Relaxed point defects in PIn5As4 (R3m)

Each is one defect in a periodic cell, named by the atoms that it adds and removes. Nearby atoms may have rearranged, and its site needn't be the most stable one. Unless it was free, the lattice is the bulk crystal's, which may come from another functional.

In in place of one P atom (As28In36P6, charge -2), relaxed in r2SCAN:
70
Lattice="-8.5797 -7.4302 0 2.1449 -11.1454 0 0 -2.4767 17.5215" pbc="T T T"
P -4.187 -14.806 0.014
P -6.447 -11.247 0.004
P -2.207 -11.072 0.01
P -4.237 -7.463 0.01
P -0.009 -7.363 0.007
P -2.211 -3.777 0.007
In -6.439 -18.571 2.64
In -4.299 -14.856 2.569
In -6.439 -11.133 2.559
In -2.135 -11.143 2.569
In -4.301 -7.45 2.566
In 0.02 -7.425 2.562
In -2.168 -3.702 2.562
As -6.423 -16.074 3.539
As -4.283 -12.379 3.477
As -0.017 -12.401 3.538
As -6.412 -8.686 3.538
As -2.124 -8.665 3.475
As -4.294 -4.971 3.474
As -0.003 -4.945 3.464
In -6.433 -16.051 6.146
In -4.292 -12.377 6.109
In -0.046 -12.408 6.143
In -6.413 -8.687 6.143
In -2.133 -8.665 6.107
In -4.305 -4.965 6.104
In 0.003 -4.931 6.095
As -4.293 -17.346 7.025
As -4.258 -9.913 7.036
As 0.016 -9.918 7.006
As -2.129 -6.184 6.991
As -0.001 -2.473 7.027
As -2.173 -13.653 7.05
As -6.432 -13.586 7.05
In -0.004 -9.922 9.638
In -2.128 -6.173 9.627
In -4.295 -17.333 9.661
In -6.438 -13.595 9.686
In -2.167 -13.636 9.684
In -4.3 -9.899 9.665
In -0.007 -2.474 9.663
As -2.154 -11.149 10.531
As 0.007 -7.452 10.521
As -4.26 -7.41 10.517
As -6.43 -18.579 10.561
As -4.301 -14.87 10.586
As -6.434 -11.13 10.589
As -2.141 -3.717 10.564
In -6.433 -18.6 13.219
In -4.302 -14.861 13.236
In 0.016 -14.842 13.222
In -6.469 -11.126 13.247
In -2.184 -11.134 13.171
In 0 -7.459 13.165
In -4.267 -7.4 13.16
As -6.432 -16.126 14.106
As -2.125 -16.084 14.101
As -4.306 -12.382 14.105
As -0.049 -12.351 14.055
As -2.144 -8.671 14.087
As -6.369 -8.632 14.066
As -0.004 -5.022 14.068
In -0.076 -12.307 16.737
In -6.386 -16.161 16.772
In -2.111 -16.004 16.764
In -4.374 -12.398 16.768
In -2.161 -8.682 16.752
In -6.343 -8.602 16.753
In -0.042 -5.07 16.757
In -8.57 -9.918 17.474

In in place of one P atom (As28In36P6, charge -1, atomic moments summing to 0.6 μB), loosely relaxed in r2SCAN:
70
Lattice="-8.5797 -7.4302 0 2.1449 -11.1454 0 0 -2.4767 17.5215" pbc="T T T"
P -4.202 -14.812 0.029
P -2.248 -11.1 0.015
P -4.195 -7.486 0.026
P -0.007 -7.379 0.01
In -6.45 -11.136 2.538
In -2.148 -3.698 2.536
In -4.268 -14.812 2.581
In -2.152 -11.119 2.568
In -4.269 -7.43 2.579
In -0.004 -7.392 2.562
In -6.402 -18.443 2.72
As 0.01 -12.368 3.457
As -4.286 -12.345 3.488
As -6.406 -8.672 3.491
As -2.115 -8.656 3.496
As -4.276 -4.946 3.474
As -0.003 -4.928 3.478
As -6.418 -15.979 3.56
In -4.297 -12.37 6.12
In -0.021 -12.391 6.092
In -6.425 -8.674 6.122
In -2.132 -8.656 6.129
In -4.299 -4.955 6.109
In -0.007 -4.935 6.113
In -6.433 -16.053 6.184
As -4.285 -17.344 7.025
As -2.154 -13.632 7.013
As -4.269 -9.903 7.028
As 0.014 -9.923 7.007
As -2.139 -6.183 7.016
As 0 -2.467 7.012
As -6.434 -13.582 7.055
In -0.001 -9.938 9.643
In -4.299 -17.338 9.669
In -6.438 -13.593 9.693
In -2.156 -13.628 9.656
In -4.303 -9.892 9.663
In -2.141 -6.178 9.659
In -0.01 -2.47 9.654
As -2.155 -11.153 10.537
As 0.006 -7.463 10.507
As -6.428 -18.588 10.579
As -4.291 -14.866 10.561
As -6.436 -11.124 10.579
As -4.277 -7.42 10.553
As -2.143 -3.711 10.558
In -0.005 -7.489 13.141
In -6.437 -18.614 13.237
In -4.303 -14.872 13.211
In 0.004 -14.856 13.212
In -2.173 -11.163 13.179
In -6.468 -11.135 13.233
In -4.299 -7.433 13.199
As -0.007 -5.043 14.022
As -6.432 -16.133 14.092
As -2.138 -16.101 14.092
As -4.31 -12.398 14.09
As -0.036 -12.381 14.105
As -2.147 -8.694 14.074
As -6.408 -8.67 14.153
In -6.394 -16.175 16.747
In -2.118 -16.028 16.743
In -4.39 -12.41 16.74
In -2.143 -8.683 16.723
In -0.036 -5.11 16.68
In -0.139 -12.327 16.793
In -6.276 -8.618 16.855
P -6.455 -13.735 17.508
P -2.203 -6.255 17.506
In -0.006 -2.528 17.46

In in place of one As atom (As27In36P7, charge -2), loosely relaxed in r2SCAN:
70
Lattice="-8.5797 -7.4302 0 2.1449 -11.1454 0 0 -2.4767 17.5215" pbc="T T T"
P -4.288 -14.866 0.022
P -2.169 -11.168 0.038
P -6.433 -11.12 0.038
P 2.145 -11.145 0.022
P -4.265 -7.436 0.026
P 0.009 -7.441 0.008
In -2.128 -3.701 2.548
In -6.441 -18.574 2.578
In -4.294 -14.856 2.578
In -2.17 -11.157 2.593
In -6.438 -11.126 2.594
In -4.299 -7.424 2.577
In -0.007 -7.443 2.561
As 0.009 -4.974 3.448
As -4.262 -4.937 3.441
As -6.43 -16.102 3.475
As -4.301 -12.394 3.504
As 0.001 -12.386 3.473
As -6.433 -8.66 3.498
As -2.155 -8.675 3.455
In -6.429 -16.116 6.129
In 0.015 -12.364 6.128
In -2.18 -8.663 6.097
In 0.007 -4.98 6.094
In -4.264 -4.922 6.085
In -4.298 -12.387 6.155
In -6.462 -8.653 6.154
As -4.228 -17.306 6.977
As -6.427 -13.648 7.032
As -2.121 -13.607 7.026
As -4.304 -9.909 7.029
As -0.035 -9.879 6.973
As -2.14 -6.199 7.005
As -0.003 -2.534 6.981
In 0.001 -9.868 9.645
In -4.255 -17.295 9.651
In -6.386 -13.695 9.701
In -2.101 -13.515 9.692
In -4.378 -9.93 9.693
In -2.164 -6.221 9.665
In -0.05 -2.536 9.66
In -6.407 -18.598 10.534
As -6.47 -11.24 10.536
As -2.175 -11.053 10.549
As -4.266 -7.46 10.542
As -0.006 -7.393 10.548
As -2.194 -3.779 10.543
As -4.178 -14.827 10.551
In -6.449 -18.568 13.22
In -4.306 -14.861 13.186
In -0.021 -14.85 13.179
In -6.441 -11.125 13.172
In -2.139 -11.149 13.187
In -4.307 -7.45 13.179
In 0.016 -7.424 13.183
As -6.429 -16.084 14.149
As -2.149 -16.116 14.089
As -4.291 -12.382 14.092
As -0.012 -12.398 14.145
As -6.427 -8.677 14.147
As -2.131 -8.667 14.089
As 0 -4.944 14.085
In -2.158 -16.106 16.724
In -4.295 -12.38 16.729
In -2.136 -8.667 16.723
In 0.001 -4.937 16.719
In -6.436 -16.067 16.758
In -0.036 -12.404 16.754
In -6.419 -8.682 16.755
P -2.134 -6.187 17.514

In in place of one As atom (As27In36P7, charge -1, atomic moments summing to 0.6 μB), relaxed in r2SCAN:
70
Lattice="-8.5797 -7.4302 0 2.1449 -11.1454 0 0 -2.4767 17.5215" pbc="T T T"
P -4.284 -14.862 0.026
P -2.17 -11.161 0.036
P -6.434 -11.123 0.04
P 2.145 -11.146 0.022
P -4.264 -7.437 0.021
P 0.003 -7.439 0.018
In -6.448 -18.573 2.578
In -4.296 -14.854 2.583
In -6.437 -11.131 2.593
In -2.173 -11.15 2.59
In -4.294 -7.423 2.569
In -0.012 -7.445 2.567
In -2.139 -3.702 2.551
As 0.003 -4.971 3.443
As -4.27 -4.943 3.447
As -6.433 -16.102 3.476
As -4.3 -12.391 3.503
As -0.008 -12.385 3.468
As -6.431 -8.659 3.468
As -2.158 -8.671 3.463
In -6.452 -16.111 6.122
In -4.304 -12.382 6.146
In -0.022 -12.359 6.113
In -6.444 -8.654 6.104
In -2.192 -8.653 6.099
In -0.005 -4.994 6.075
In -4.268 -4.92 6.083
As -0.006 -2.515 6.912
As -4.249 -17.318 6.953
As -6.436 -13.64 7.025
As -2.143 -13.615 7.031
As -4.309 -9.905 7.029
As -0.052 -9.881 6.97
As -2.146 -6.186 7.015
In 0.048 -2.533 9.535
In -4.18 -17.406 9.593
In -0.065 -9.927 9.624
In -6.407 -13.693 9.679
In -2.156 -13.601 9.687
In -4.343 -9.906 9.683
In -2.093 -6.138 9.668
As -6.446 -11.21 10.549
As -0.002 -7.434 10.55
In -6.444 -18.572 10.597
As -4.256 -14.928 10.554
As -2.214 -11.131 10.557
As -4.191 -7.431 10.56
As -2.126 -3.667 10.553
In -4.311 -14.865 13.202
In 0 -14.826 13.203
In -6.447 -11.118 13.197
In -2.143 -11.149 13.199
In -4.296 -7.433 13.205
In 0.013 -7.427 13.194
In -6.428 -18.55 13.288
As -2.137 -16.095 14.086
As -4.294 -12.384 14.087
As -2.13 -8.668 14.091
As 0.002 -4.949 14.09
As -6.43 -16.07 14.175
As -0.007 -12.38 14.158
As -6.411 -8.672 14.161
In -2.154 -16.098 16.729
In -4.299 -12.382 16.73
In -2.138 -8.666 16.73
In -0.001 -4.942 16.731
In -6.439 -16.072 16.787
In -0.034 -12.398 16.77
In -6.418 -8.679 16.775
P -2.138 -6.187 17.516

As in place of one In atom (As65In79P16, charge +2), relaxed in r2SCAN:
160
Lattice="-17.1594 0 0 -8.5797 -14.8605 0 -8.5797 4.9535 17.5215" pbc="T T T"
P -23.591 -11.145 0.007
P -19.299 -11.146 0.024
P -15.014 -11.147 0.024
P -10.719 -11.145 0.007
P -21.438 -7.435 0.03
P -17.156 -7.437 0.024
P -12.872 -7.439 0.029
P -19.305 -3.717 0.005
P -15.011 -3.719 0.006
P -17.157 -0.002 0.015
P -12.867 -0.004 0.005
P -8.578 0.006 0.03
P -4.29 -0.003 0.006
In -6.433 -3.712 2.55
In -19.306 -11.15 2.583
In -23.598 -11.144 2.57
In -15.008 -11.148 2.584
In -10.713 -11.143 2.57
In -21.441 -7.434 2.596
In -17.16 -7.428 2.583
In -12.876 -7.437 2.595
In -8.578 -7.432 2.551
In -19.31 -3.709 2.568
In -15.01 -3.712 2.569
In -10.728 -3.715 2.552
In -17.157 0 2.579
In -12.87 -0.01 2.569
In -8.578 0.01 2.596
In -4.286 -0.007 2.569
As -8.579 -4.954 3.442
As -25.735 -12.385 3.471
As -21.452 -12.391 3.46
As -17.156 -12.358 3.515
As -12.86 -12.387 3.459
As -23.596 -8.67 3.466
As -19.283 -8.685 3.514
As -15.036 -8.682 3.512
As -10.719 -8.669 3.466
As -12.869 -4.953 3.465
As -21.451 -4.95 3.464
As -17.161 -4.949 3.458
As -19.302 -1.239 3.47
As -15.014 -1.241 3.47
As -10.724 -1.242 3.465
As -6.431 -1.24 3.466
In -25.732 -12.384 6.106
In -21.463 -12.402 6.092
In -12.841 -12.394 6.091
In -23.616 -8.661 6.1
In -10.7 -8.655 6.099
In -8.579 -4.955 6.085
In -21.474 -4.941 6.097
In -17.165 -4.931 6.089
In -12.849 -4.94 6.098
In -10.721 -1.266 6.099
In -6.431 -1.263 6.099
In -19.303 -1.239 6.105
In -15.013 -1.242 6.105
In -17.151 -12.437 6.156
In -19.35 -8.646 6.154
In -14.969 -8.643 6.152
As -25.739 -9.915 7.015
As -21.47 -9.925 6.993
As -12.847 -9.917 6.993
As -23.601 -6.193 7.004
As -19.311 -6.17 6.992
As -15.017 -6.167 6.99
As -10.72 -6.188 7.005
As -21.442 -2.476 7.012
As -17.159 -2.473 7.01
As -12.871 -2.475 7.013
As -8.575 -2.485 7.006
As -19.292 1.234 7.011
As -15.015 1.23 7.011
As -10.737 1.221 6.995
As -6.404 1.224 6.996
As -17.158 -9.909 7.149
In -21.459 -9.864 9.613
In -12.864 -9.848 9.614
In -23.618 -6.187 9.642
In -19.362 -6.22 9.611
In -14.972 -6.208 9.61
In -10.709 -6.175 9.643
In -21.452 -2.484 9.649
In -17.16 -2.479 9.646
In -8.572 -2.5 9.643
In -19.294 1.24 9.648
In -15.007 1.231 9.647
In -10.666 1.206 9.616
In -6.46 1.209 9.617
In -25.742 -9.906 9.653
As -17.159 -9.906 9.657
In -12.862 -2.475 9.651
As -19.194 -11.085 10.501
As -15.116 -11.084 10.503
As -17.164 -7.557 10.498
As -15.026 -3.737 10.549
As -23.566 -11.152 10.55
As -27.916 -11.145 10.551
As -25.745 -7.435 10.56
As -21.474 -7.428 10.57
As -12.855 -7.414 10.569
As -23.588 -3.721 10.561
As -19.288 -3.748 10.551
As -10.722 -3.71 10.561
As -21.451 0.02 10.553
As -17.153 -0.004 10.557
As -12.843 0.028 10.551
As -8.564 -0.024 10.569
In -17.159 -7.485 13.226
In -30.009 -7.414 13.216
In -25.741 -7.426 13.203
In -21.473 -7.423 13.217
In -27.874 -3.716 13.203
In -23.595 -3.721 13.204
In -19.31 -3.724 13.194
In -15.003 -3.717 13.193
In -25.728 -0.024 13.216
In -21.448 -0.007 13.198
In -17.154 -0.003 13.202
In -12.853 -0.004 13.194
In -19.303 3.724 13.194
In -15.014 3.719 13.194
In -10.675 3.74 13.23
In -6.476 3.741 13.229
As -17.155 -4.979 14.044
As -21.467 2.486 14.047
As -12.846 2.488 14.046
As -27.88 -8.67 14.103
As -23.604 -8.674 14.103
As -19.322 -8.659 14.108
As -14.996 -8.658 14.107
As -25.736 -4.956 14.103
As -21.449 -4.953 14.104
As -12.863 -4.944 14.103
As -23.582 -1.248 14.104
As -19.302 -1.247 14.089
As -15.002 -1.24 14.087
As -10.719 -1.243 14.103
As -17.16 2.479 14.087
As -8.575 2.455 14.109
In -25.737 -4.955 16.749
In -17.155 -4.969 16.714
In -19.308 -1.244 16.74
In -15.004 -1.242 16.738
In -21.461 2.482 16.716
In -17.16 2.484 16.738
In -12.855 2.483 16.715
In -32.172 -8.668 16.765
In -27.881 -8.667 16.751
In -23.596 -8.667 16.751
In -19.304 -8.668 16.766
In -30.022 -4.952 16.752
In -21.45 -4.956 16.752
In -27.879 -1.242 16.751
In -23.592 -1.245 16.753
In -25.737 2.475 16.766
P -17.155 -2.49 17.506
P -19.313 1.241 17.508
P -15.004 1.244 17.506

P in place of one In atom (As64In79P17, charge +2), relaxed in r2SCAN:
160
Lattice="-17.1594 0 0 -8.5797 -14.8605 0 -8.5797 4.9535 17.5215" pbc="T T T"
P -23.59 -11.145 0.005
P -19.297 -11.146 0.031
P -15.015 -11.148 0.031
P -10.719 -11.146 0.005
P -21.435 -7.436 0.039
P -17.155 -7.438 0.03
P -12.873 -7.44 0.037
P -19.304 -3.717 0.004
P -15.012 -3.72 0.005
P -17.157 -0.002 0.014
P -12.867 -0.004 0.004
P -8.578 0.008 0.039
P -4.289 -0.003 0.005
In -8.577 -7.434 2.546
In -10.729 -3.715 2.547
In -6.431 -3.711 2.545
In -23.597 -11.144 2.569
In -19.303 -11.149 2.591
In -15.01 -11.147 2.591
In -10.712 -11.143 2.569
In -21.434 -7.437 2.607
In -17.159 -7.432 2.59
In -12.881 -7.441 2.606
In -19.31 -3.709 2.567
In -15.01 -3.712 2.569
In -17.157 -0.001 2.579
In -12.87 -0.011 2.568
In -8.577 0.018 2.607
In -4.285 -0.007 2.568
As -8.578 -4.954 3.436
As -25.734 -12.386 3.47
As -21.452 -12.392 3.459
As -17.155 -12.351 3.537
As -12.858 -12.387 3.458
As -23.595 -8.671 3.466
As -19.276 -8.689 3.535
As -15.041 -8.686 3.533
As -10.718 -8.67 3.467
As -12.869 -4.954 3.465
As -21.451 -4.949 3.465
As -17.162 -4.95 3.457
As -19.302 -1.239 3.47
As -15.013 -1.242 3.47
As -10.724 -1.243 3.466
As -6.43 -1.24 3.467
In -25.731 -12.386 6.106
In -21.464 -12.406 6.091
In -12.837 -12.396 6.09
In -23.616 -8.662 6.1
In -10.699 -8.655 6.1
In -8.578 -4.955 6.08
In -21.475 -4.941 6.098
In -17.166 -4.93 6.088
In -12.848 -4.94 6.098
In -10.72 -1.267 6.099
In -6.429 -1.263 6.1
In -19.301 -1.239 6.105
In -15.013 -1.244 6.105
In -17.149 -12.423 6.184
In -19.339 -8.654 6.18
In -14.98 -8.651 6.179
As -25.739 -9.916 7.016
As -21.471 -9.929 6.993
As -12.846 -9.919 6.993
As -23.601 -6.194 7.004
As -19.31 -6.171 6.993
As -15.018 -6.167 6.99
As -10.718 -6.188 7.005
As -21.44 -2.476 7.014
As -17.159 -2.474 7.013
As -12.871 -2.475 7.014
As -8.573 -2.487 7.005
As -19.29 1.233 7.013
As -15.015 1.228 7.013
As -10.736 1.221 6.995
As -6.401 1.225 6.997
As -17.159 -9.909 7.266
In -21.436 -9.863 9.612
In -12.889 -9.844 9.613
In -23.619 -6.189 9.642
In -19.353 -6.242 9.612
In -14.981 -6.233 9.608
In -10.707 -6.175 9.643
In -17.16 -2.484 9.65
In -8.569 -2.501 9.643
In -10.65 1.223 9.615
In -6.47 1.229 9.617
In -25.743 -9.909 9.654
P -17.162 -9.907 9.662
In -21.449 -2.485 9.651
In -12.861 -2.476 9.652
In -19.295 1.241 9.651
In -15.003 1.23 9.65
As -27.929 -11.142 10.548
As -23.554 -11.149 10.547
As -19.106 -11.036 10.463
As -15.203 -11.031 10.467
As -17.164 -7.662 10.462
As -19.285 -3.762 10.548
As -15.028 -3.753 10.546
As -12.831 0.035 10.549
As -25.745 -7.437 10.562
As -21.474 -7.43 10.573
As -12.854 -7.413 10.573
As -23.586 -3.723 10.563
As -10.72 -3.71 10.562
As -21.459 0.027 10.55
As -17.152 -0.005 10.559
As -8.561 -0.024 10.572
In -19.24 -11.111 13.21
In -15.071 -11.111 13.208
In -17.16 -7.504 13.207
In -30.007 -7.413 13.219
In -25.741 -7.426 13.206
In -21.475 -7.423 13.219
In -27.872 -3.716 13.206
In -23.594 -3.722 13.207
In -19.308 -3.728 13.192
In -15.004 -3.72 13.19
In -25.727 -0.026 13.219
In -21.448 -0.005 13.195
In -17.153 -0.003 13.204
In -12.85 -0.002 13.191
In -19.306 3.724 13.191
In -15.011 3.718 13.192
As -17.154 -4.994 14.03
As -21.479 2.492 14.033
As -12.834 2.494 14.032
As -27.879 -8.671 14.106
As -23.605 -8.677 14.105
As -19.324 -8.659 14.108
As -14.995 -8.658 14.106
As -25.736 -4.956 14.106
As -21.448 -4.953 14.107
As -12.863 -4.943 14.106
As -23.579 -1.248 14.107
As -19.303 -1.249 14.087
As -14.999 -1.242 14.085
As -10.719 -1.243 14.106
As -17.16 2.481 14.086
As -8.575 2.455 14.108
In -17.154 -4.974 16.704
In -19.31 -1.246 16.74
In -15 -1.244 16.737
In -21.466 2.484 16.706
In -17.16 2.486 16.738
In -12.851 2.485 16.706
In -32.172 -8.669 16.765
In -27.879 -8.665 16.755
In -23.597 -8.667 16.754
In -19.303 -8.669 16.766
In -30.019 -4.952 16.755
In -25.736 -4.956 16.753
In -21.451 -4.957 16.755
In -27.877 -1.244 16.754
In -23.591 -1.247 16.756
In -25.737 2.475 16.766
P -17.154 -2.493 17.5
P -19.316 1.243 17.502
P -15.001 1.245 17.5
